Relaxed structures from a DFT study of the reaction H* + H* → H2(g) (recombinative desorption) at neighbouring atoms of two dimers in one row (Ge-H and Ge-H) on H-covered Ge(001)-2×1, with one C atom as the first atom's partner in its dimer

They can include metastable forms and reference structures, such as a clean host or a free molecule. Learned potentials proposed many of the starting structures, and made any amorphous part.

A slab (CGe111H46), relaxed in r2SCAN+rVV10 with the first 64 atoms held:
158
Lattice="16.001 0 0 0 16.001 0 0 0 25" pbc="T T F"
H 2 0.829 6
H 6 0.829 6
H 10.001 0.829 6
H 14.001 0.829 6
H 2 3.171 6
H 6 3.171 6
H 10.001 3.171 6
H 14.001 3.171 6
H 2 4.829 6
H 6 4.829 6
H 10.001 4.829 6
H 14.001 4.829 6
H 2 7.171 6
H 6 7.171 6
H 10.001 7.171 6
H 14.001 7.171 6
H 2 8.83 6
H 6 8.83 6
H 10.001 8.83 6
H 14.001 8.83 6
H 2 11.172 6
H 6 11.172 6
H 10.001 11.172 6
H 14.001 11.172 6
H 2 12.83 6
H 6 12.83 6
H 10.001 12.83 6
H 14.001 12.83 6
H 2 15.172 6
H 6 15.172 6
H 10.001 15.172 6
H 14.001 15.172 6
Ge 2 2 7
Ge 6 2 7
Ge 10.001 2 7
Ge 14.001 2 7
Ge 2 6 7
Ge 6 6 7
Ge 10.001 6 7
Ge 14.001 6 7
Ge 2 10.001 7
Ge 6 10.001 7
Ge 10.001 10.001 7
Ge 14.001 10.001 7
Ge 2 14.001 7
Ge 6 14.001 7
Ge 10.001 14.001 7
Ge 14.001 14.001 7
Ge 0 2 8.414
Ge 4 2 8.414
Ge 8.001 2 8.414
Ge 12.001 2 8.414
Ge 0 6 8.414
Ge 4 6 8.414
Ge 8.001 6 8.414
Ge 12.001 6 8.414
Ge 0 10.001 8.414
Ge 4 10.001 8.414
Ge 8.001 10.001 8.414
Ge 12.001 10.001 8.414
Ge 0 14.001 8.414
Ge 4 14.001 8.414
Ge 8.001 14.001 8.414
Ge 12.001 14.001 8.414
Ge 4.041 -0.001 9.829
Ge 7.981 0 9.836
Ge 12.03 -0.001 9.829
Ge 15.969 0 9.827
Ge 4.028 4.002 9.824
Ge 7.96 3.999 9.817
Ge 12.048 3.999 9.815
Ge 15.96 4.007 9.833
Ge 4.028 8.003 9.822
Ge 7.947 8.002 9.801
Ge 12.049 8.002 9.808
Ge 15.984 8.001 9.809
Ge 4.032 11.999 9.828
Ge 7.953 12.001 9.823
Ge 12.034 11.996 9.828
Ge 15.956 11.994 9.835
Ge 2.004 -0.001 11.149
Ge 10.007 3.952 11.112
Ge 9.989 8.004 11.083
Ge 1.996 12.003 11.15
Ge 9.987 12.032 11.138
Ge 1.997 4.002 11.153
Ge 2.002 8.005 11.153
Ge 10.011 15.982 11.179
Ge 5.999 3.998 11.324
Ge 5.999 8.019 11.317
Ge 14.024 8.008 11.296
Ge 5.997 12.011 11.34
Ge 6.012 15.992 11.336
Ge 13.997 15.996 11.328
Ge 13.989 4.021 11.351
Ge 13.985 11.983 11.355
Ge 10.014 5.987 12.404
Ge 2.004 1.999 12.512
Ge 10.015 1.997 12.53
Ge 1.995 6.004 12.513
Ge 2 10.004 12.516
Ge 10.022 9.992 12.457
Ge 2.006 14.002 12.515
Ge 9.999 13.986 12.56
Ge 6.009 2.003 12.79
Ge 14.001 2.005 12.788
Ge 5.986 6.022 12.766
Ge 13.981 6.057 12.801
Ge 6.022 9.997 12.806
Ge 13.978 9.953 12.812
Ge 6.046 14.002 12.822
Ge 13.985 13.994 12.801
Ge 8.141 5.982 14.005
Ge 11.802 6.243 14.032
Ge 0.122 2 14.071
Ge 3.885 1.999 14.074
Ge 8.129 2.002 14.084
Ge 11.896 2.049 14.096
Ge 0.114 6.014 14.079
Ge 3.878 6.006 14.077
Ge 11.818 9.81 14.082
Ge 0.116 9.997 14.078
Ge 3.887 10.008 14.074
Ge 8.148 10.244 14.112
Ge 11.884 13.91 14.117
Ge 0.118 14.001 14.068
Ge 3.896 14.001 14.067
Ge 8.15 13.892 14.152
Ge 9.143 8.099 14.754
C 11.183 8.014 14.874
Ge 0.749 4.004 15.329
Ge 3.246 4.001 15.331
Ge 8.796 4.023 15.319
Ge 11.281 4.149 15.309
Ge 0.766 8.006 15.344
Ge 3.258 8.009 15.338
Ge 0.752 12.003 15.332
Ge 3.249 12.008 15.334
Ge 0.755 15.999 15.331
Ge 3.251 15.997 15.332
Ge 8.75 15.977 15.321
Ge 11.252 15.99 15.335
Ge 11.168 11.866 15.381
Ge 8.633 12.025 15.794
H 11.438 7.992 15.941
H 8.222 4.105 16.744
H 11.912 11.869 16.737
H 0.219 0.002 16.773
H 3.784 0.003 16.775
H 8.247 0.029 16.776
H 11.771 0.011 16.785
H 0.218 4.002 16.773
H 3.778 4.008 16.775
H 11.785 4.138 16.765
H 0.233 8.002 16.787
H 3.8 8.002 16.778
H 0.218 12.002 16.775
H 3.783 12.002 16.777

A slab (CGe111H46), relaxed in r2SCAN+rVV10 with the first 64 atoms held:
158
Lattice="16.001 0 0 0 16.001 0 0 0 25" pbc="T T F"
H 2 0.829 6
H 6 0.829 6
H 10.001 0.829 6
H 14.001 0.829 6
H 2 3.171 6
H 6 3.171 6
H 10.001 3.171 6
H 14.001 3.171 6
H 2 4.829 6
H 6 4.829 6
H 10.001 4.829 6
H 14.001 4.829 6
H 2 7.171 6
H 6 7.171 6
H 10.001 7.171 6
H 14.001 7.171 6
H 2 8.83 6
H 6 8.83 6
H 10.001 8.83 6
H 14.001 8.83 6
H 2 11.172 6
H 6 11.172 6
H 10.001 11.172 6
H 14.001 11.172 6
H 2 12.83 6
H 6 12.83 6
H 10.001 12.83 6
H 14.001 12.83 6
H 2 15.172 6
H 6 15.172 6
H 10.001 15.172 6
H 14.001 15.172 6
Ge 2 2 7
Ge 6 2 7
Ge 10.001 2 7
Ge 14.001 2 7
Ge 2 6 7
Ge 6 6 7
Ge 10.001 6 7
Ge 14.001 6 7
Ge 2 10.001 7
Ge 6 10.001 7
Ge 10.001 10.001 7
Ge 14.001 10.001 7
Ge 2 14.001 7
Ge 6 14.001 7
Ge 10.001 14.001 7
Ge 14.001 14.001 7
Ge 0 2 8.414
Ge 4 2 8.414
Ge 8.001 2 8.414
Ge 12.001 2 8.414
Ge 0 6 8.414
Ge 4 6 8.414
Ge 8.001 6 8.414
Ge 12.001 6 8.414
Ge 0 10.001 8.414
Ge 4 10.001 8.414
Ge 8.001 10.001 8.414
Ge 12.001 10.001 8.414
Ge 0 14.001 8.414
Ge 4 14.001 8.414
Ge 8.001 14.001 8.414
Ge 12.001 14.001 8.414
Ge 4.028 0.002 9.818
Ge 7.974 0 9.828
Ge 15.969 0.001 9.824
Ge 4.043 4.003 9.831
Ge 7.972 4 9.827
Ge 12.041 4 9.823
Ge 15.965 4.005 9.83
Ge 4.023 7.998 9.817
Ge 7.938 8.003 9.804
Ge 12.026 8.008 9.827
Ge 15.975 7.999 9.809
Ge 4.035 11.997 9.826
Ge 7.97 11.999 9.825
Ge 12.051 11.998 9.819
Ge 15.965 11.995 9.83
Ge 12.036 15.998 9.826
Ge 2 0.002 11.149
Ge 2.003 4.003 11.148
Ge 10.011 4.003 11.143
Ge 1.996 7.995 11.145
Ge 9.957 7.997 11.117
Ge 10.016 12.002 11.136
Ge 10.007 0.018 11.163
Ge 2.001 11.996 11.15
Ge 5.997 0.016 11.312
Ge 14.001 0.003 11.329
Ge 6.015 4.02 11.343
Ge 13.994 4.021 11.339
Ge 5.982 7.981 11.312
Ge 14.019 7.99 11.298
Ge 6.008 11.983 11.331
Ge 13.997 11.973 11.347
Ge 2.005 2.003 12.511
Ge 10.013 2.019 12.53
Ge 2.003 6.001 12.515
Ge 9.957 6.013 12.481
Ge 1.999 9.994 12.51
Ge 10 10.006 12.502
Ge 2.003 14 12.508
Ge 10.04 13.989 12.511
Ge 6.011 2.006 12.789
Ge 14.002 2.011 12.788
Ge 6.056 6.021 12.823
Ge 13.966 6.036 12.804
Ge 13.988 9.944 12.801
Ge 6.008 9.966 12.783
Ge 5.978 14.007 12.755
Ge 14.017 13.992 12.78
Ge 11.799 6.247 14.042
Ge 8.087 14.044 14.049
Ge 0.122 2.004 14.069
Ge 3.887 2.005 14.072
Ge 8.13 2.027 14.086
Ge 11.894 2.075 14.095
Ge 0.11 6.007 14.066
Ge 3.899 6.003 14.063
Ge 8.181 6.145 14.138
Ge 8.105 9.732 14.124
Ge 11.84 9.694 14.063
Ge 0.12 9.986 14.073
Ge 3.885 9.985 14.065
Ge 11.917 13.946 14.093
Ge 0.128 13.998 14.073
Ge 3.88 14.003 14.072
Ge 8.838 11.89 14.888
C 11.295 7.977 14.971
Ge 0.755 0.002 15.33
Ge 3.25 0.004 15.331
Ge 8.791 0.015 15.332
Ge 11.286 0.003 15.334
Ge 0.754 4.007 15.327
Ge 3.25 4.009 15.328
Ge 8.749 4.064 15.309
Ge 11.248 4.156 15.317
Ge 0.765 7.993 15.339
Ge 3.256 7.991 15.336
Ge 11.313 11.827 15.27
Ge 0.76 11.992 15.326
Ge 3.258 11.991 15.321
Ge 9.248 7.97 15.618
H 11.794 7.969 15.949
H 0.22 4.001 16.77
H 3.782 4.004 16.772
H 8.244 4.021 16.763
H 11.781 4.113 16.763
H 0.226 7.997 16.78
H 3.796 8.003 16.776
H 11.589 11.91 16.784
H 0.233 11.997 16.771
H 3.801 11.995 16.761
H 0.22 15.999 16.772
H 3.786 15.998 16.774
H 8.237 15.962 16.766
H 11.786 15.991 16.79
